Crystal record: TiCo6Sn6 (P6/mmm)

The starting structure is a guess, made by putting other elements into a known structure and scaling its cell.

The DFT code relaxed the cell in PBEsol, with the DFT code's soft PAW datasets, plane waves to 420 eV, Gaussian smearing of 0.1 eV. A copy was also relaxed with the machine-learned potential SevenNet-0 and r2SCAN.

Computing times, on virtual CPUs of a shared AMD EPYC server
Method | k-points | One run
PBEsol | 7×7×4 | 74 s on 1 CPU
r2SCAN | 7×7×4 | 62 s on 1 CPU
SevenNet-0 | n/a | under 1 s on 1 CPU
PBEsol+DMFT (w2dynamics) | 8×8×4 | not given
One run is the wall time to compute the 13-atom cell from scratch, at fixed geometry with those k-points, plus any analysis of its bands, orbitals and charges, which differs between methods. DMFT's k-points and times are for primitive cells, which can have fewer atoms, and one run covers its bands and all the iterations of its loop.

The density of states is a broadened average over interpolated bands, and can be 20% or more from the value at the Fermi level itself. Bulk TiCo6Sn6 was computed with parallel spins. At its relaxed geometry under PBEsol, one antiparallel start ends within 15 meV per magnetic atom, so the true order is left open.

The crystal is hexagonal (P6/mmm). Its primitive cell in extended XYZ format, in Å:
13
Lattice="5.2303 0 0 -2.6151 4.5295 0 0 0 8.3918" pbc="T T T"
Ti 0 0 0
Co 2.615 0 2.074
Co 2.615 0 6.317
Co 1.308 2.265 2.074
Co 1.308 2.265 6.317
Co -1.308 2.265 2.074
Co -1.308 2.265 6.317
Sn 0 3.02 0
Sn 2.615 1.51 0
Sn 0 3.02 4.196
Sn 2.615 1.51 4.196
Sn 0 0 2.717
Sn 0 0 5.675

Property | PBEsol | SevenNet-0 | r2SCAN
Formation energy (eV/atom) | −0.139 | −0.126 | n/a
Spin moment per atom (μB) | 0.06 | n/a | 0.67
Volume per atom (Å³) | 15.29 | 16.07 | n/a
Bulk modulus (GPa) | 156 | 141 | n/a
Density of states within 0.4 eV of E_F (states/eV per atom) | 1.05 | n/a | 0.68
Shear modulus (GPa) | 81 | 43 | n/a
Debye temperature from elasticity (K) | 395 | 292 | n/a

It has no band gap in PBEsol, and the states at the Fermi level are mainly Co d. Dynamical mean-field theory (PBEsol+DMFT in w2dynamics; U = 7.3 eV and J = 0.88 eV on Co d; U = 3.7 eV and J = 0.57 eV on Ti d) describes the paramagnet at 600 K. Such results depend on U and J. The paramagnet is a Fermi liquid. It has a mass enhancement of 1.5 and no large unscreened d moment.

At 0 K, PBEsol finds no imaginary vibration at the zone centre, though SevenNet-0 finds it unstable, with imaginary vibration at the zone centre (down to 61i cm⁻¹).